Relaxed structures from a DFT study of the aqueous equilibrium [In(C2HO4)(H2O)6]²⁺ ⇌ [In(C2O4)(H2O)4]⁺ + 2 H2O + H⁺; ligand, in any protonation state: oxalate

They can include metastable forms and fragments. Learned potentials proposed many of the starting structures.

A dissolved species (2 C, 11 H, 1 In and 9 O atoms, charge +2, singlet), relaxed in B3LYP-D4 in a continuum of water:
23
pbc="F F F"
In 0.67 -0.089 -0.327
O -1.237 -0.133 0.652
C -2.153 0.762 0.608
O -2.126 1.851 0.038
C -3.435 0.357 1.394
O -3.373 -0.827 1.982
O -4.408 1.07 1.456
O 0.995 -2.157 0.357
O 2.632 -0.102 -1.346
O -0.201 -0.928 -2.175
O 1.681 0.671 1.488
O 0.267 1.912 -1.135
H 3.403 -0.039 -0.754
H 0.031 -0.456 -2.995
H 2.635 0.48 1.537
H 0.894 2.601 -0.856
H 1.929 -2.4 0.486
H 1.59 1.63 1.636
H -2.499 -1.231 1.798
H -0.628 2.159 -0.772
H 0.003 -1.867 -2.335
H 0.538 -2.393 1.184
H 2.793 -0.872 -1.921

A dissolved species (2 C, 9 H, 1 In and 8 O atoms, charge +2, singlet), relaxed in B3LYP-D4 in a continuum of water:
20
pbc="F F F"
In -0.367 0.267 -0.33
O 1.706 0.212 0.563
C 1.863 -0.757 1.308
O 2.973 -0.959 1.941
C 0.716 -1.789 1.523
O -0.354 -1.525 0.876
O 0.936 -2.732 2.272
O -2.409 0.009 -1.067
O -1.097 1.485 1.353
O 0.401 -0.74 -2.132
O 0.01 2.165 -1.338
H 2.902 -1.773 2.487
H -2.48 -0.244 -2.005
H -2.999 0.774 -0.944
H -1.878 2.038 1.168
H -1.312 0.971 2.152
H -0.181 -0.693 -2.912
H 0.605 -1.684 -2.003
H 0.394 2.867 -0.781
H 0.572 2.107 -2.132

A dissolved species (2 C, 9 H, 1 In and 8 O atoms, charge +2, singlet), relaxed in B3LYP-D4 in a continuum of water:
20
pbc="F F F"
In -0.314 -0.211 -0.346
O -0.105 0.681 1.717
C 1.072 0.899 2.007
O 1.413 1.415 3.143
C 2.216 0.557 1.005
O 1.812 0.057 -0.099
O 3.365 0.793 1.355
O -0.2 -1.073 -2.353
O -0.211 -2.242 0.493
O -2.468 -0.274 -0.011
O -0.521 1.8 -1.221
H -0.599 -1.956 -2.45
H -1.265 1.91 -1.84
H -3.007 -0.408 -0.812
H 0.547 -2.774 0.191
H -2.831 0.516 0.431
H 0.272 2.117 -1.69
H -1.003 -2.794 0.364
H -0.564 -0.524 -3.071
H 2.39 1.511 3.186

A dissolved species (2 C, 9 H, 1 In and 8 O atoms, charge +2, singlet), relaxed in B3LYP-D4 in a continuum of water:
20
pbc="F F F"
In -0.098 -0.402 0.264
O 0.492 1.746 -0.117
C 0.366 2.065 -1.302
O 0.628 3.241 -1.773
C -0.142 1.028 -2.35
O -0.405 -0.12 -1.841
O -0.248 1.359 -3.521
O 0.359 -0.089 2.377
O -2.143 0.264 0.742
O -0.787 -2.475 0.332
O 1.974 -1.063 -0.073
H 0.938 3.852 -1.071
H 1.174 0.419 2.548
H 0.429 -0.902 2.911
H -2.469 0.028 1.629
H -2.829 -0.021 0.113
H -1.58 -2.639 0.875
H -0.124 -3.136 0.603
H 2.339 -1.672 0.594
H 2.125 -1.483 -0.939

A dissolved species (2 C, 13 H, 1 In and 10 O atoms, charge +2, singlet), relaxed in B3LYP-D4 in a continuum of water:
26
pbc="F F F"
In -0.712 -0.251 -0.266
O 3.586 1.758 0.578
C 3.282 0.992 1.613
O 3.977 0.842 2.593
C 1.909 0.28 1.457
O 1.288 0.507 0.376
O 1.549 -0.44 2.402
O -0.755 -1.352 1.618
O 0.894 -1.239 -1.588
O -1.103 1.681 0.897
O -2.992 -0.008 -0.007
O -1.072 0.933 -2.094
O -1.636 -2.172 -1.097
H -1.042 -2.754 -1.601
H 1.733 -0.751 -1.521
H -0.802 -2.319 1.518
H -3.482 0.029 -0.846
H -1.338 1.855 -1.93
H -1.972 2.082 0.731
H -2.42 -2.041 -1.657
H 0.116 -1.135 2.078
H -0.315 0.972 -2.705
H 4.454 2.185 0.721
H -3.398 -0.733 0.499
H 0.694 -1.305 -2.537
H -0.444 2.383 0.766

A dissolved species with 12 outer waters (2 C, 35 H, 1 In and 21 O atoms, charge +2, singlet), relaxed in B3LYP-D4 in a continuum of water:
59
pbc="F F F"
In -0.466 0.243 -0.343
O -3.448 -1.363 -0.665
C -3.45 -0.395 0.098
O -2.493 0.383 0.404
C -4.804 -0.06 0.793
O -5.812 -0.794 0.36
O -4.936 0.784 1.655
O -0.401 -1.924 0.205
O 1.676 0.221 -0.939
O -1.006 -0.235 -2.407
O 0.213 0.57 1.738
O -0.636 2.337 -0.895
H 2.247 0.172 -0.128
H -0.519 0.303 -3.103
H 1.188 0.452 1.856
H 0.176 2.659 -1.372
H 0.539 -2.233 0.388
H -0.117 1.352 2.271
H -5.466 -1.421 -0.313
H -0.874 2.996 -0.173
H -0.854 -1.193 -2.604
H -0.88 -2.028 1.061
H 1.9 -0.593 -1.475
O -1.393 4.011 0.986
H -0.843 4.806 1.057
H -1.262 3.525 1.837
O -0.429 -2.87 -2.429
H -0.636 -2.899 -1.473
H -0.895 -3.614 -2.841
O 0.208 1.289 -4.191
H 0.793 1.858 -3.635
H 0.804 0.809 -4.786
O -2.941 0.686 3.735
H -3.622 0.823 3.048
H -2.5 -0.15 3.472
O 3.386 4.742 -2.439
H 4.264 4.495 -2.771
H 3.56 5.171 -1.586
O 1.604 2.672 -2.303
H 2.281 3.391 -2.322
H 1.993 1.902 -1.842
O 2.776 -0.208 1.482
H 2.702 -1.182 1.329
H 3.656 -0.035 1.849
O 2.192 -2.089 -2.163
H 2.783 -2.174 -2.926
H 1.324 -2.468 -2.432
O 2.114 -2.667 0.568
H 2.282 -3.584 0.901
H 2.378 -2.65 -0.377
O -1.357 -1.505 2.788
H -0.999 -2.076 3.484
H -0.675 -0.814 2.639
O 2.528 -5.157 1.61
H 3.444 -5.468 1.539
H 2.001 -5.854 1.189
O -0.981 2.43 3.165
H -1.739 1.845 3.45
H -0.576 2.775 3.975

A dissolved species with 12 outer waters (2 C, 33 H, 1 In and 20 O atoms, charge +2, singlet), relaxed in B3LYP-D4 in a continuum of water:
56
pbc="F F F"
In 1.228 -0.819 -0.26
O 2.396 0.513 1.207
C 3.437 0.943 0.72
O 4.233 1.728 1.382
C 3.86 0.567 -0.73
O 3.039 -0.194 -1.334
O 4.921 1.03 -1.143
O 0.397 -1.738 -2.033
O 2.303 -2.581 0.461
O -0.29 -1.336 1.227
O 0.207 1.031 -0.799
H 0.089 -2.697 -1.952
H -0.238 1.466 -0.003
H -1.179 -0.885 1.142
H 2.683 -2.385 1.376
H 0.042 -1.149 2.16
H -0.526 0.792 -1.44
H 1.644 -3.304 0.616
H -0.358 -1.199 -2.384
H 5.003 1.96 0.817
O 0.717 -0.772 3.59
H 0.246 -1.103 4.37
H 0.653 0.224 3.629
O -0.3 -4.25 -1.771
H -1.222 -4.428 -2.012
H -0.259 -4.347 -0.79
O -1.528 2.239 -4.36
H -2.396 2.602 -4.598
H -1.055 2.147 -5.203
O -1.768 4.327 -0.198
H -2.691 4.363 -0.492
H -1.245 4.105 -1.009
O 3.12 -1.97 2.89
H 2.305 -1.538 3.242
H 3.271 -2.739 3.461
O -1.505 0.111 -2.591
H -2.409 -0.026 -2.225
H -1.578 0.788 -3.303
O 0.454 1.905 3.517
H 1.31 2.328 3.35
H -0.073 2.059 2.695
O -2.651 -0.105 1.108
H -3.157 -0.2 0.264
H -3.257 -0.371 1.816
O -3.919 -0.301 -1.318
H -4.361 -1.145 -1.503
H -4.6 0.377 -1.46
O 0.091 -4.103 0.916
H -0.062 -4.73 1.639
H -0.305 -3.249 1.193
O -1.045 2.12 1.226
H -1.771 1.456 1.26
H -1.414 2.939 0.806
O -0.128 3.57 -2.29
H 0.265 2.803 -1.835
H -0.62 3.17 -3.041

A dissolved species with 12 outer waters (2 C, 37 H, 1 In and 22 O atoms, charge +2, singlet), relaxed in B3LYP-D4 in a continuum of water:
62
pbc="F F F"
In -0.113 -0.326 -0.335
O 4.283 0.823 1.209
C 3.94 -0.245 1.904
O 4.636 -0.785 2.74
C 2.518 -0.769 1.546
O 1.965 -0.188 0.575
O 2.067 -1.703 2.235
O -0.186 -2.115 0.903
O 1.464 -0.925 -1.898
O -0.117 1.282 1.275
O -2.303 -0.007 0.147
O -0.368 1.357 -1.751
O -1.182 -1.704 -1.875
H -1.027 -1.352 -2.786
H 2.283 -0.359 -1.835
H -1.028 -2.279 1.427
H -2.945 -0.643 -0.25
H -1.147 1.949 -1.524
H -0.889 1.897 1.34
H -2.164 -1.76 -1.761
H 0.585 -2.092 1.535
H 0.438 1.95 -1.753
H 5.22 1.156 1.446
H -2.559 0.088 1.092
H 1.14 -0.815 -2.814
H 0.694 1.844 1.25
O -2.404 -2.672 2.225
H -2.854 -3.23 1.548
H -2.937 -1.863 2.304
O -3.773 -1.862 -1.148
H -4.556 -1.775 -1.71
H -3.804 -2.756 -0.724
O 6.667 1.689 1.728
H 6.815 1.854 2.674
H 6.848 2.539 1.294
O 2.162 2.812 1.061
H 2.321 3.584 1.625
H 2.936 2.226 1.177
O -3.311 -4.195 0.118
H -2.485 -4.426 -0.383
H -3.85 -5 0.148
O -2.433 2.915 -1.164
H -2.479 2.955 -0.18
H -2.308 3.832 -1.453
O -2.361 2.813 1.596
H -2.323 3.586 2.179
H -2.828 2.109 2.098
O 1.837 2.847 -1.634
H 1.962 3.01 -0.666
H 1.876 3.712 -2.069
O -0.316 -0.285 -4.006
H -0.625 -0.102 -4.905
H -0.453 0.531 -3.481
O -3.24 0.413 2.704
H -2.773 0.221 3.533
H -4.179 0.257 2.894
O -0.976 -4.458 -1.274
H -1.033 -4.984 -2.085
H -0.918 -3.525 -1.577
O 3.617 0.72 -1.79
H 3.089 1.548 -1.846
H 3.883 0.68 -0.854

A dissolved species with 12 outer waters (2 C, 37 H, 1 In and 22 O atoms, charge +2, singlet), relaxed in B3LYP-D4 in a continuum of water:
62
pbc="F F F"
In -0.166 -0.006 0.667
O -1.083 0.486 2.566
C -0.858 1.495 3.301
O 0.015 2.359 3.194
C -1.846 1.637 4.497
O -1.571 2.648 5.298
O -2.791 0.898 4.684
O 1.867 0.214 1.419
O 0.46 -0.723 -1.348
O -0.115 -2.062 1.406
O -2.113 -3.408 -1.055
O -2.259 -0.086 -0.029
O -0.12 2.113 -0.013
H -0.778 3.112 4.949
H 2.241 1.102 1.177
H 2.507 -0.496 1.125
H 1.122 -0.134 -1.816
H -0.342 -0.706 -1.942
H 0.36 -2.659 0.777
H -1.032 -2.442 1.555
H -1.157 -3.249 -1.082
H -2.356 -3.232 -0.123
H -2.282 -0.155 -1.021
H -2.665 0.795 0.202
H -0.271 2.2 -0.998
H 0.776 2.498 0.168
O -0.428 2.196 -2.669
H -0.501 3.057 -3.108
H 0.472 1.85 -2.881
O -3.108 -1.401 -4.733
H -2.697 -2.236 -5.011
H -4.012 -1.648 -4.479
O -3.968 -0.88 2.802
H -3.462 -0.299 3.409
H -4.746 -1.154 3.31
O 3.476 -1.757 0.621
H 2.85 -2.387 0.186
H 3.869 -2.244 1.362
O 1.425 -3.149 -0.536
H 1.392 -3.958 -1.069
H 1.105 -2.413 -1.105
O -1.8 -0.218 -2.652
H -1.524 0.686 -2.911
H -2.266 -0.638 -3.417
O 4.068 1.982 -1.489
H 4.601 1.174 -1.251
H 4.672 2.585 -1.949
O 2.466 2.68 0.561
H 3.113 2.555 -0.181
H 2.817 3.384 1.127
O 1.973 0.909 -2.801
H 2.291 0.499 -3.619
H 2.765 1.341 -2.383
O 5.299 -0.332 -0.896
H 4.677 -0.878 -0.358
H 6.11 -0.276 -0.369
O -2.586 -2.933 1.714
H -2.706 -3.711 2.279
H -3.109 -2.2 2.138
O -2.923 2.44 0.628
H -1.97 2.654 0.608
H -3.178 2.52 1.56
